Relaxed structures from a DFT study of H on N's site at the threading screw (c-type) dislocation in GaN (P63mc)

They can include metastable forms and reference structures, such as a clean host or a free molecule. Learned potentials proposed many of the starting structures, and made any amorphous part.

The defect in the dipole's cell (Ga336HN335, charge -2), relaxed in r2SCAN:
672
Lattice="17.5781 -19.2567 2.5678 20.6375 19.2567 -2.5087 0 0 10.3674" pbc="T T T"
N 15.414 13.254 -1.381
N 16.978 10.518 -1.336
N 23.313 10.567 -1.304
N 24.9 13.328 -1.287
N 20.142 10.551 -1.24
N 18.559 13.307 -1.176
N 21.728 13.324 -1.153
N 23.305 16.092 -0.98
Ga 13.749 8.697 -0.919
Ga 26.523 8.723 -0.895
N 20.14 16.081 -0.93
Ga 15.357 11.431 -0.793
Ga 15.342 5.95 -0.662
Ga 24.915 5.99 -0.697
Ga 16.944 8.697 -0.683
Ga 23.327 8.73 -0.673
Ga 24.927 11.474 -0.732
Ga 20.134 8.718 -0.6
Ga 18.537 11.458 -0.612
Ga 21.731 11.471 -0.594
Ga 16.94 14.204 -0.557
Ga 18.539 5.962 -0.516
Ga 21.73 5.977 -0.525
Ga 23.324 14.221 -0.502
Ga 23.319 3.237 -0.375
Ga 20.13 14.213 -0.447
Ga 16.948 3.214 -0.336
Ga 20.138 3.224 -0.295
N 4.253 3.242 -0.245
Ga 18.539 16.96 -0.216
Ga 21.714 16.965 -0.21
Ga 12.195 0.463 0.018
Ga 15.38 0.467 -0.016
Ga 18.561 0.47 -0.012
Ga 21.73 0.48 -0.018
N 32.809 3.211 0.036
N 7.495 3.231 0.059
N 9.264 0.389 0.234
Ga 2.634 2.289 0.241
Ga 23.376 -2.266 0.342
Ga 5.829 2.288 0.358
Ga 34.456 2.265 0.416
Ga 13.823 -2.284 0.477
Ga 26.578 -2.272 0.547
N 9.051 5.95 0.499
N 31.225 5.958 0.48
N 29.551 3.191 0.645
Ga 24.987 -5.019 0.741
Ga 31.241 2.212 0.699
N 10.619 8.704 0.688
N 29.656 8.73 0.733
N 8.95 -3.148 0.778
N 10.737 3.215 0.806
N 7.433 -5.927 0.921
Ga 12.243 -5.026 0.907
Ga 10.635 -2.245 0.938
Ga 9.049 2.387 0.872
Ga 7.393 5.035 0.872
Ga 32.865 5.001 0.867
N 28.057 5.969 0.917
N 12.219 5.946 0.968
N 13.79 8.699 1.037
Ga 10.65 -7.776 1.141
Ga 28.14 -5.023 1.149
Ga 8.986 7.784 1.143
N 26.484 8.736 1.062
N 31.528 -3.293 1.188
N 15.389 11.444 1.161
N 24.9 11.499 1.224
N 5.82 -3.166 1.321
N 26.415 3.242 1.289
Ga 29.703 4.998 1.31
N 15.366 5.923 1.294
N 24.875 5.986 1.257
N 16.96 8.69 1.271
N 23.303 8.735 1.281
N 18.55 11.468 1.342
Ga 29.74 -7.795 1.435
Ga 9.065 -4.988 1.364
N 13.794 3.139 1.434
Ga 10.581 5.027 1.388
N 18.542 5.938 1.439
N 21.714 5.959 1.429
N 20.131 8.713 1.354
N 21.722 11.486 1.36
N 16.973 14.23 1.399
Ga 7.479 -7.776 1.497
N 34.574 -3.184 1.548
Ga 29.96 -2.169 1.5
Ga 12.161 7.792 1.532
Ga 28.114 7.796 1.539
N 20.138 14.239 1.507
N 23.311 14.253 1.454
N 27.837 0.494 1.597
N 16.961 3.169 1.621
N 23.295 3.2 1.581
Ga 13.751 10.546 1.645
Ga 31.358 -5.089 1.704
N 7.168 -0.372 1.668
N 20.134 3.186 1.66
Ga 26.523 10.564 1.714
N 18.552 16.995 1.74
N 21.719 17.002 1.746
Ga 5.879 -5.034 1.788
N 4.176 -0.391 1.815
Ga 28.032 2.359 1.802
Ga 26.502 5.086 1.792
Ga 15.342 7.788 1.837
Ga 24.921 7.824 1.839
Ga 7.4 -2.254 1.893
N 1.048 -0.409 1.869
N 33.001 -0.38 1.896
N 36.118 -0.411 1.948
H 28.76 0.157 1.898
N 15.404 0.396 1.94
N 18.568 0.421 1.944
N 21.73 0.431 1.938
N 24.873 0.427 1.89
Ga 13.748 5.031 1.864
Ga 16.945 10.534 1.897
Ga 23.329 10.566 1.927
Ga 15.358 13.271 1.855
Ga 24.929 13.317 1.941
N 12.247 0.292 1.973
Ga 18.54 7.795 1.994
Ga 21.732 7.811 1.993
Ga 20.134 10.553 1.99
Ga 12.225 2.221 2.051
Ga 16.944 5.045 2.09
Ga 20.138 5.055 2.149
Ga 23.326 5.068 2.061
Ga 18.534 13.296 2.053
Ga 21.729 13.306 2.077
Ga 4.254 -2.28 2.196
N 20.194 -2.327 2.24
Ga 32.958 -2.29 2.18
Ga 24.908 2.321 2.229
N 2.629 2.353 2.198
Ga 23.323 16.057 2.248
N 15.405 -16.024 2.327
N 18.617 -16.02 2.262
N 17.008 -2.337 2.267
N 23.388 -2.325 2.303
Ga 8.808 0.346 2.311
Ga 15.375 2.29 2.31
N 5.81 2.38 2.307
Ga 20.125 16.045 2.3
N 13.833 -2.361 2.429
Ga 18.555 2.302 2.382
Ga 21.736 2.311 2.368
N 34.469 2.351 2.376
N 17.005 -13.287 2.511
N 20.215 -13.283 2.514
N 18.608 -5.073 2.472
N 21.806 -5.067 2.511
N 26.613 -2.329 2.528
N 18.609 -10.548 2.606
N 17.009 -7.814 2.626
N 20.211 -7.808 2.607
N 15.415 -5.081 2.579
Ga 2.612 0.463 2.601
Ga 5.722 0.475 2.591
N 13.79 -13.292 2.666
N 23.426 -13.289 2.69
N 15.403 -10.553 2.688
N 21.815 -10.546 2.678
N 23.412 -7.803 2.738
N 25.006 -5.056 2.7
Ga 13.841 -0.459 2.748
Ga 16.996 -0.453 2.688
Ga 20.163 -0.446 2.68
Ga 23.326 -0.432 2.686
Ga 26.465 -0.415 2.667
Ga 34.523 0.443 2.73
Ga 31.395 0.521 2.723
Ga 37.679 0.456 2.688
N 31.271 2.469 2.667
Ga 17.016 -16.972 2.819
N 13.811 -7.818 2.795
N 8.965 2.272 2.829
N 7.424 5.061 2.825
N 32.865 5.1 2.819
N 25.016 -10.551 2.908
N 12.198 -10.541 2.913
N 12.231 -5.092 2.859
N 10.679 -2.421 2.898
N 26.603 -7.798 3.018
Ga 18.612 -3.202 2.963
Ga 21.797 -3.191 2.986
Ga 4.206 3.215 2.982
Ga 15.415 -14.229 3.139
Ga 18.607 -14.22 3.067
Ga 21.794 -14.218 3.15
N 10.61 -7.772 3.099
N 28.203 -5.046 3.115
Ga 15.441 -3.212 3.06
Ga 24.998 -3.165 3.135
Ga 10.717 -0.535 3.107
N 9.032 7.768 3.101
Ga 17.015 -11.473 3.241
Ga 20.203 -11.464 3.239
Ga 17.027 -5.963 3.196
Ga 20.21 -5.951 3.167
Ga 15.429 -8.724 3.341
Ga 18.614 -8.712 3.252
Ga 21.8 -8.704 3.312
Ga 23.396 -5.938 3.284
N 9.011 -4.992 3.325
Ga 7.378 3.182 3.272
Ga 32.893 3.211 3.267
N 10.626 4.972 3.35
N 29.642 5.042 3.268
Ga 13.825 -11.479 3.393
Ga 23.386 -11.464 3.398
N 29.785 -7.796 3.393
Ga 13.852 -5.978 3.381
Ga 12.301 -3.243 3.362
N 29.913 -2.401 3.427
Ga 24.979 -8.704 3.524
N 7.435 -7.754 3.455
N 12.204 7.753 3.49
N 28.069 7.799 3.495
Ga 12.237 -8.713 3.571
Ga 26.566 -5.935 3.574
Ga 28.2 -3.179 3.626
N 13.79 10.53 3.6
Ga 10.647 -11.483 3.683
Ga 10.655 -5.939 3.727
N 31.41 -5.075 3.655
N 5.847 -4.98 3.747
N 27.972 2.327 3.746
N 26.451 5.07 3.746
Ga 8.98 5.931 3.723
Ga 31.294 5.939 3.703
N 26.488 10.567 3.67
Ga 29.691 3.185 3.85
N 13.793 4.987 3.822
N 15.375 7.765 3.792
N 24.889 7.817 3.793
N 16.964 10.538 3.85
N 15.378 13.306 3.805
Ga 9.063 -8.703 3.901
Ga 28.151 -8.705 3.856
N 7.431 -2.172 3.853
N 18.549 7.783 3.947
N 21.72 7.801 3.947
Ga 10.573 8.708 3.915
N 20.136 10.557 3.944
N 23.31 10.57 3.88
N 24.897 13.33 3.897
Ga 29.739 -5.95 4.02
Ga 9.08 -3.168 3.983
N 12.239 2.178 3.996
Ga 10.564 3.141 3.999
N 16.962 5.014 4.045
N 23.298 5.047 4.015
Ga 29.704 8.713 3.96
N 18.544 13.318 4.008
N 21.721 13.328 4.032
Ga 7.479 -5.934 4.149
N 32.984 -2.244 4.136
Ga 29.883 -0.552 4.063
N 20.133 5.031 4.103
Ga 28.117 5.959 4.143
N 4.259 -2.233 4.153
N 24.868 2.29 4.183
Ga 12.153 5.937 4.195
N 23.295 16.094 4.205
N 15.378 2.248 4.264
N 18.551 2.266 4.337
N 21.718 2.278 4.322
Ga 13.748 8.707 4.264
Ga 26.524 8.723 4.289
N 20.115 16.088 4.255
Ga 31.358 -3.257 4.389
Ga 15.341 11.464 4.388
Ga 5.897 -3.178 4.546
N 5.853 0.536 4.523
Ga 26.505 3.267 4.524
Ga 15.341 5.954 4.521
Ga 24.917 5.994 4.49
Ga 16.938 8.709 4.5
Ga 23.326 8.732 4.512
Ga 24.926 11.475 4.452
N 16.969 -0.491 4.643
N 20.146 -0.483 4.634
N 23.301 -0.478 4.64
N 26.396 -0.476 4.628
N 2.655 0.503 4.554
N 37.693 0.496 4.643
Ga 20.132 8.721 4.584
Ga 18.531 11.467 4.572
Ga 21.728 11.474 4.591
Ga 16.925 14.22 4.629
N 13.772 -0.508 4.704
N 34.534 0.492 4.686
Ga 13.74 3.203 4.656
Ga 18.538 5.966 4.668
Ga 21.73 5.98 4.659
Ga 20.121 14.218 4.737
Ga 23.32 14.222 4.682
N 17.022 -16.912 4.776
Ga 34.508 -3.214 4.771
Ga 28.023 0.517 4.785
N 31.431 0.556 4.769
Ga 16.95 3.215 4.848
Ga 23.325 3.242 4.809
N 18.594 -3.227 4.918
N 21.797 -3.223 4.943
Ga 7.507 -0.405 4.907
N 4.253 3.242 4.939
Ga 20.141 3.226 4.889
N 18.612 -14.171 5.022
N 15.389 -3.233 5.016
Ga 4.261 -0.45 5.049
Ga 18.504 16.962 4.969
Ga 21.7 16.966 4.974
N 15.415 -14.172 5.094
N 21.806 -14.165 5.103
N 20.21 -5.963 5.122
N 25.01 -3.219 5.097
Ga 1.064 -0.46 5.1
N 10.464 -0.406 5.088
Ga 24.884 0.513 5.122
N 17.011 -11.438 5.195
N 20.212 -11.436 5.192
N 18.611 -8.702 5.205
N 17.004 -5.966 5.151
N 23.42 -5.963 5.242
Ga 32.917 -0.469 5.166
Ga 36.102 -0.472 5.181
Ga 12.196 0.464 5.202
Ga 15.381 0.468 5.168
Ga 18.564 0.471 5.173
Ga 21.735 0.483 5.17
N 7.495 3.23 5.243
N 32.834 3.241 5.226
N 13.811 -11.433 5.348
N 15.407 -8.701 5.295
N 21.816 -8.703 5.266
N 13.796 -5.963 5.338
N 12.166 -3.207 5.326
N 23.413 -11.447 5.352
N 9.263 0.388 5.419
Ga 2.635 2.289 5.426
Ga 18.608 -16.047 5.491
N 12.2 -8.7 5.528
N 25.018 -8.716 5.48
N 26.624 -5.954 5.533
Ga 17.006 -2.284 5.496
Ga 20.195 -2.278 5.467
Ga 23.388 -2.263 5.526
Ga 5.829 2.287 5.541
Ga 15.426 -16.055 5.553
N 10.611 -11.458 5.64
N 28.272 -3.156 5.603
Ga 34.462 2.269 5.597
Ga 17.015 -13.3 5.741
Ga 20.197 -13.293 5.743
N 10.591 -5.935 5.686
Ga 18.613 -5.034 5.702
Ga 21.803 -5.026 5.74
Ga 13.824 -2.284 5.661
Ga 26.579 -2.243 5.728
N 9.051 5.95 5.682
N 31.235 5.967 5.663
Ga 18.61 -10.542 5.836
N 28.2 -8.727 5.813
Ga 20.207 -7.784 5.837
Ga 15.426 -5.039 5.809
N 29.611 3.198 5.811
Ga 13.838 -13.295 5.895
Ga 23.379 -13.298 5.917
Ga 15.426 -10.545 5.918
Ga 21.796 -10.538 5.908
N 9.021 -8.698 5.857
Ga 17.02 -7.79 5.857
Ga 24.988 -5.008 5.934
Ga 31.286 2.202 5.885
N 10.619 8.702 5.871
N 29.657 8.73 5.917
Ga 13.833 -7.793 6.025
Ga 23.395 -7.779 5.967
N 29.796 -5.956 5.973
N 8.949 -3.147 5.962
N 10.737 3.214 5.99
Ga 12.239 -10.549 6.14
Ga 24.981 -10.546 6.135
N 7.431 -5.925 6.105
Ga 12.244 -5.025 6.09
Ga 10.634 -2.245 6.122
Ga 9.049 2.386 6.056
Ga 7.393 5.034 6.055
Ga 32.875 5.014 6.052
N 28.069 5.961 6.1
Ga 26.574 -7.769 6.244
N 12.219 5.944 6.152
N 13.792 8.696 6.219
N 26.487 8.731 6.245
Ga 10.65 -7.774 6.325
Ga 28.161 -4.967 6.326
N 31.359 -3.152 6.335
Ga 8.986 7.783 6.326
N 15.392 11.442 6.34
N 24.896 5.963 6.443
N 24.901 11.496 6.408
Ga 9.064 -4.987 6.548
N 5.816 -3.165 6.505
N 26.484 3.183 6.478
Ga 29.716 4.994 6.488
N 15.368 5.921 6.478
N 16.962 8.688 6.453
N 20.135 8.71 6.537
N 23.31 8.726 6.465
N 18.553 11.466 6.525
N 21.725 11.483 6.544
Ga 29.738 -7.775 6.621
N 13.796 3.138 6.617
Ga 10.581 5.027 6.571
N 18.547 5.935 6.622
N 21.724 5.952 6.613
N 16.98 14.229 6.583
N 23.313 14.252 6.637
Ga 7.479 -7.775 6.681
N 34.512 -3.164 6.729
Ga 12.162 7.791 6.715
Ga 28.116 7.789 6.721
N 20.141 14.238 6.69
Ga 29.736 -2.137 6.751
N 28.242 0.35 6.801
N 16.966 3.167 6.805
N 20.145 3.181 6.844
N 23.324 3.186 6.766
Ga 13.755 10.541 6.828
Ga 31.317 -5.01 6.863
N 7.164 -0.372 6.852
Ga 26.524 10.56 6.897
N 18.558 16.997 6.92
N 21.722 17.002 6.928
Ga 5.877 -5.033 6.972
N 4.167 -0.391 6.999
N 29.559 -0.238 6.986
Ga 28.133 2.282 6.953
Ga 13.749 5.03 7.048
Ga 26.529 5.05 6.973
Ga 15.344 7.785 7.02
Ga 24.929 7.81 7.021
Ga 15.365 13.265 7.034
Ga 7.397 -2.254 7.078
N 1.026 -0.408 7.055
N 32.832 -0.373 7.141
N 36.062 -0.408 7.136
N 15.408 0.396 7.124
N 18.58 0.419 7.129
N 21.763 0.425 7.125
N 24.965 0.412 7.078
Ga 16.948 10.531 7.079
Ga 23.332 10.561 7.11
Ga 24.93 13.316 7.124
N 12.249 0.292 7.157
Ga 12.227 2.221 7.235
Ga 23.337 5.057 7.245
Ga 18.542 7.792 7.177
Ga 21.736 7.806 7.177
Ga 20.137 10.55 7.174
Ga 18.539 13.292 7.237
Ga 16.947 5.043 7.274
Ga 20.143 5.051 7.333
Ga 21.732 13.304 7.26
N 18.619 -16.019 7.447
Ga 4.248 -2.28 7.381
N 20.202 -2.327 7.423
Ga 32.88 -2.28 7.374
Ga 24.945 2.306 7.419
N 2.621 2.351 7.382
Ga 23.325 16.057 7.431
N 15.413 -16.021 7.511
N 17.012 -2.337 7.45
N 23.407 -2.328 7.484
Ga 8.806 0.345 7.494
Ga 15.378 2.289 7.494
N 5.806 2.379 7.491
Ga 20.129 16.045 7.482
N 13.835 -2.361 7.612
Ga 18.562 2.3 7.566
Ga 21.752 2.307 7.552
N 34.435 2.344 7.555
N 17.008 -13.285 7.696
N 20.215 -13.283 7.698
N 18.611 -5.071 7.656
N 21.81 -5.066 7.695
N 26.646 -2.369 7.695
N 18.61 -10.547 7.79
N 17.011 -7.812 7.81
N 20.212 -7.807 7.79
N 15.417 -5.08 7.762
Ga 26.595 -0.454 7.844
Ga 2.599 0.462 7.785
Ga 5.717 0.474 7.774
N 13.8 -13.28 7.852
N 23.426 -13.289 7.874
N 15.407 -10.548 7.872
N 21.816 -10.546 7.862
N 23.413 -7.803 7.922
N 25.012 -5.058 7.889
Ga 13.844 -0.459 7.931
Ga 17.003 -0.453 7.872
Ga 20.182 -0.446 7.863
Ga 23.376 -0.436 7.869
Ga 34.441 0.439 7.903
Ga 37.645 0.453 7.871
N 31.191 2.39 7.879
Ga 17.019 -16.972 8.005
N 13.812 -7.816 7.979
N 12.232 -5.091 8.043
Ga 31.154 0.466 7.955
N 8.963 2.271 8.012
N 7.421 5.058 8.009
N 32.84 5.063 8.008
N 25.016 -10.553 8.091
N 12.201 -10.537 8.097
Ga 18.617 -3.201 8.146
N 10.68 -2.421 8.082
N 26.604 -7.803 8.198
Ga 15.443 -3.211 8.243
Ga 21.808 -3.188 8.17
Ga 4.2 3.212 8.165
Ga 15.418 -14.228 8.324
Ga 18.608 -14.22 8.252
Ga 21.794 -14.218 8.333
N 10.61 -7.772 8.283
N 28.221 -5.073 8.275
Ga 25.018 -3.163 8.331
Ga 10.717 -0.535 8.289
N 9.03 7.762 8.284
Ga 17.017 -11.471 8.425
Ga 20.203 -11.464 8.423
Ga 18.615 -8.711 8.436
Ga 17.029 -5.961 8.38
Ga 20.212 -5.949 8.351
Ga 32.836 3.165 8.442
Ga 15.431 -8.721 8.526
Ga 21.8 -8.704 8.496
Ga 23.4 -5.938 8.47
N 9.012 -4.992 8.509
Ga 12.303 -3.242 8.546
Ga 7.376 3.18 8.455
N 10.625 4.969 8.533
N 29.627 5.03 8.455
Ga 13.828 -11.472 8.579
Ga 23.386 -11.464 8.581
N 7.435 -7.755 8.639
N 29.789 -7.802 8.578
Ga 13.853 -5.977 8.565
Ga 24.98 -8.706 8.706
N 29.952 -2.383 8.695
N 12.204 7.747 8.673
N 28.067 7.796 8.678
Ga 12.238 -8.711 8.755
Ga 26.578 -5.941 8.758
N 31.421 -5.078 8.815
N 13.795 10.515 8.784
Ga 10.649 -11.479 8.867
Ga 10.656 -5.938 8.911
N 5.848 -4.981 8.931
Ga 28.239 -3.23 8.863
N 27.935 2.274 8.911
N 26.449 5.058 8.926
Ga 8.978 5.926 8.906
Ga 31.281 5.929 8.888
N 26.489 10.565 8.853
Ga 28.152 -8.707 9.04
N 7.432 -2.172 9.036
N 13.793 4.984 9.005
N 15.377 7.759 8.976
N 24.891 7.812 8.974
Ga 9.063 -8.703 9.085
Ga 29.632 3.181 9.051
N 18.554 7.775 9.13
N 21.723 7.797 9.13
Ga 10.572 8.699 9.098
Ga 29.702 8.71 9.144
Ga 29.753 -5.958 9.203
Ga 9.081 -3.168 9.166
N 12.238 2.177 9.18
Ga 10.562 3.139 9.182
N 16.962 5.011 9.228
N 23.297 5.041 9.198
Ga 7.479 -5.935 9.332
N 33.001 -2.255 9.324
N 4.261 -2.233 9.336
N 20.133 5.027 9.286
Ga 28.107 5.96 9.328
N 15.376 2.246 9.448
N 24.855 2.275 9.37
Ga 12.152 5.933 9.379
N 18.548 2.265 9.52
N 21.712 2.275 9.504
Ga 31.387 -3.289 9.61
Ga 5.899 -3.178 9.73
N 2.655 0.503 9.736
N 5.854 0.536 9.706
Ga 26.488 3.257 9.702
N 16.966 -0.492 9.826
N 20.141 -0.485 9.815
N 23.288 -0.486 9.818
N 26.371 -0.523 9.782
N 34.536 0.504 9.847
N 37.692 0.496 9.823
Ga 13.739 3.201 9.84
N 13.771 -0.51 9.887
N 31.361 0.473 9.917
N 17.006 -16.916 9.961
Ga 34.522 -3.22 9.96
Ga 29.852 -0.813 9.967
Ga 27.996 0.499 9.957
N 18.589 -3.229 10.101
N 21.787 -3.227 10.126
Ga 7.508 -0.404 10.09
N 18.605 -14.175 10.206
N 15.387 -3.234 10.2
Ga 4.262 -0.45 10.232
N 15.404 -14.183 10.279
N 21.801 -14.168 10.287
N 17.002 -5.969 10.335
N 20.207 -5.966 10.305
N 24.986 -3.228 10.288
Ga 1.064 -0.46 10.281
Ga 32.936 -0.475 10.312
N 10.464 -0.406 10.27
Ga 24.882 0.49 10.295
N 17.006 -11.444 10.379
N 20.208 -11.439 10.376
N 18.608 -8.705 10.389
N 21.812 -8.707 10.45
N 23.412 -5.97 10.426
Ga 36.099 -0.468 10.358
N 23.408 -11.454 10.535
N 13.803 -11.448 10.534
N 15.404 -8.708 10.48
N 13.795 -5.965 10.522
N 12.165 -3.208 10.51
Ga 15.401 -16.067 10.737
Ga 18.597 -16.052 10.675
N 12.199 -8.705 10.712
N 25.008 -8.733 10.662
N 26.603 -6.001 10.714
Ga 17.004 -2.285 10.679
Ga 20.19 -2.28 10.65
N 10.607 -11.467 10.825
N 28.162 -3.293 10.765
Ga 17.007 -13.306 10.924
Ga 20.192 -13.296 10.926
N 10.591 -5.937 10.87
Ga 18.61 -5.036 10.885
Ga 21.799 -5.028 10.922
Ga 18.606 -10.546 11.019
N 9.021 -8.701 11.041
N 28.197 -8.74 10.997
Ga 17.017 -7.794 11.04
Ga 20.205 -7.787 11.02
Ga 15.425 -5.041 10.993
Ga 13.82 -13.316 11.077
Ga 23.375 -13.302 11.1
Ga 15.42 -10.553 11.101
Ga 21.793 -10.542 11.091
Ga 23.392 -7.784 11.15
Ga 13.831 -7.796 11.209
N 29.802 -5.978 11.163
Ga 12.235 -10.554 11.324
Ga 24.976 -10.556 11.319
Ga 26.561 -7.795 11.428
